Relaxed surfaces of Ca8As2S5 (I4/mmm)

Miller indices refer to the conventional cell with roughly a = 8.2 Å, c = 11.6 Å. A slab's termination, or an adsorbate's site, needn't be the most stable one. Unless it was free, the lattice is the bulk crystal's, which may come from another functional.

A (001) slab (4 As, 16 Ca and 10 S atoms), relaxed in r2SCAN with the first 15 atoms held:
30
Lattice="8.1708 0 0 0 8.1708 0 0 0 24.0204" pbc="T T F"
Ca 4.085 4.085 10.26
Ca 4.085 0 10.447
S 2.043 2.043 10.447
S 6.128 2.043 10.447
Ca 0 4.085 10.447
S 2.043 6.128 10.447
S 6.128 6.128 10.447
Ca 0 0 10.635
S 0 0 13.385
As 4.085 0 13.385
Ca 1.934 1.934 13.385
Ca 6.237 1.934 13.385
As 0 4.085 13.385
Ca 1.934 6.237 13.385
Ca 6.237 6.237 13.385
As 4.085 0 7.37
As 0 4.085 7.37
Ca 2.184 2.184 7.601
Ca 5.986 2.184 7.601
S 4.085 4.085 7.574
Ca 2.184 5.986 7.601
Ca 5.986 5.986 7.601
Ca 0 0 16.23
Ca 4.085 0 16.197
Ca 0 4.085 16.197
S 2.072 2.072 16.318
S 6.099 2.072 16.318
S 2.072 6.099 16.318
S 6.099 6.099 16.318
Ca 4.085 4.085 16.578

A (100) slab (6 As, 24 Ca and 15 S atoms), relaxed in r2SCAN:
45
Lattice="8.1708 0 0 0 11.75 0 0 0 27.2762" pbc="T T F"
S 4.262 2.109 7.098
S 4.262 9.641 7.098
Ca 2.607 0 7.504
Ca 5.916 0 7.505
As 0.176 0 9.238
As 0.177 5.875 9.482
Ca 4.262 2.708 9.653
Ca 0.177 3.026 9.674
Ca 0.177 8.723 9.674
Ca 4.262 9.042 9.653
S 4.261 0 9.801
Ca 2.263 0 11.501
Ca 6.259 0 11.5
S 2.179 2.916 11.594
S 6.345 2.915 11.593
Ca 2.09 5.875 11.648
Ca 6.434 5.875 11.647
S 2.179 8.834 11.594
S 6.345 8.835 11.593
As 4.262 0 13.638
Ca 4.262 2.928 13.638
Ca 0.176 3.145 13.638
S 0.176 5.875 13.638
As 4.262 5.875 13.638
Ca 0.176 8.605 13.638
Ca 4.262 8.822 13.638
Ca 2.09 5.875 15.629
Ca 6.434 5.875 15.629
S 2.179 2.916 15.682
S 6.345 2.915 15.683
S 2.179 8.834 15.682
S 6.345 8.835 15.683
Ca 2.263 0 15.775
Ca 6.259 0 15.776
S 4.261 0 17.475
Ca 4.262 2.708 17.623
Ca 0.177 3.026 17.602
Ca 0.177 8.723 17.602
Ca 4.262 9.042 17.623
As 0.177 5.875 17.795
As 0.176 0 18.039
Ca 2.607 0 19.773
Ca 5.916 0 19.771
S 4.262 2.109 20.178
S 4.262 9.641 20.178

A (110) slab (4 As, 16 Ca and 10 S atoms), relaxed in r2SCAN with the first 15 atoms held:
30
Lattice="8.2399 0 0 0.1377 8.2388 0 0 0 23.8402" pbc="T T F"
S 4.12 0 10.553
Ca 2.228 2.191 10.553
Ca 6.107 2.169 10.553
S 0.069 4.119 10.553
S 4.189 4.119 10.553
Ca 6.149 6.047 10.553
Ca 2.271 6.069 10.553
Ca 4.189 4.119 13.288
Ca 4.12 0 13.441
S 2.094 2.06 13.441
As 6.214 2.06 13.441
Ca 0.069 4.119 13.441
As 2.163 6.179 13.441
S 6.283 6.179 13.441
Ca 0 0 13.595
Ca 0 0 7.333
As 6.248 2.026 7.64
As 2.13 6.213 7.64
Ca 4.189 4.119 7.661
Ca 4.12 0 7.762
S 2.073 2.039 7.822
Ca 0.069 4.119 7.762
S 6.305 6.2 7.822
Ca 1.955 1.923 16.146
Ca 6.422 6.316 16.146
Ca 6.32 1.953 16.228
Ca 2.058 6.286 16.228
S 0 0 16.468
S 4.12 0 16.477
S 0.069 4.119 16.477

A (114) slab (8 As, 32 Ca and 20 S atoms), relaxed in r2SCAN with the first 30 atoms held:
60
Lattice="11.5552 0 0 5.7776 12.963 0 0 0 24.4219" pbc="T T F"
Ca 11.555 0.225 10.128
As 2.889 0.088 10.198
As 8.666 0.088 10.198
S 5.778 6.569 10.198
Ca 8.666 6.569 10.198
S 11.555 6.569 10.198
Ca 14.444 6.569 10.198
Ca 11.555 12.913 10.268
Ca 11.555 3.909 11.34
S 2.889 3.994 11.507
S 8.666 3.994 11.507
Ca 8.82 10.475 11.507
S 11.555 10.475 11.507
Ca 14.29 10.475 11.507
Ca 5.778 4.079 11.675
Ca 11.555 8.037 12.747
Ca 2.889 1.419 12.817
S 5.778 1.419 12.817
Ca 8.666 1.419 12.817
S 11.555 1.419 12.817
As 8.666 7.9 12.817
As 14.444 7.9 12.817
Ca 5.778 7.763 12.886
Ca 11.555 11.722 13.958
Ca 3.043 5.325 14.126
S 5.778 5.325 14.126
Ca 8.513 5.325 14.126
S 8.666 11.807 14.126
S 14.444 11.807 14.126
Ca 5.778 11.892 14.293
As 2.973 5.119 7.515
As 8.582 5.119 7.515
Ca 5.778 5.305 7.643
Ca 11.555 5.127 7.719
S 11.555 11.573 7.74
S 5.778 11.509 7.813
Ca 8.666 11.51 7.838
Ca 14.445 11.51 7.838
Ca 5.778 9.027 8.753
Ca 2.689 2.743 9.011
Ca 8.866 2.743 9.011
S 11.555 2.698 8.955
Ca 11.555 9.181 8.998
S 8.615 9.134 9.062
S 14.495 9.134 9.062
Ca 5.778 2.79 15.195
Ca 8.654 9.159 15.278
Ca 14.456 9.159 15.278
S 5.778 9.288 15.308
Ca 11.555 2.487 15.398
S 11.555 9.462 15.518
As 2.919 2.779 15.595
As 8.636 2.779 15.595
Ca 2.62 0.231 16.486
Ca 8.935 0.231 16.486
Ca 5.778 6.881 16.493
S 8.731 6.817 16.683
S 14.379 6.817 16.683
Ca 11.555 7.088 16.726
S 11.555 0.066 16.765
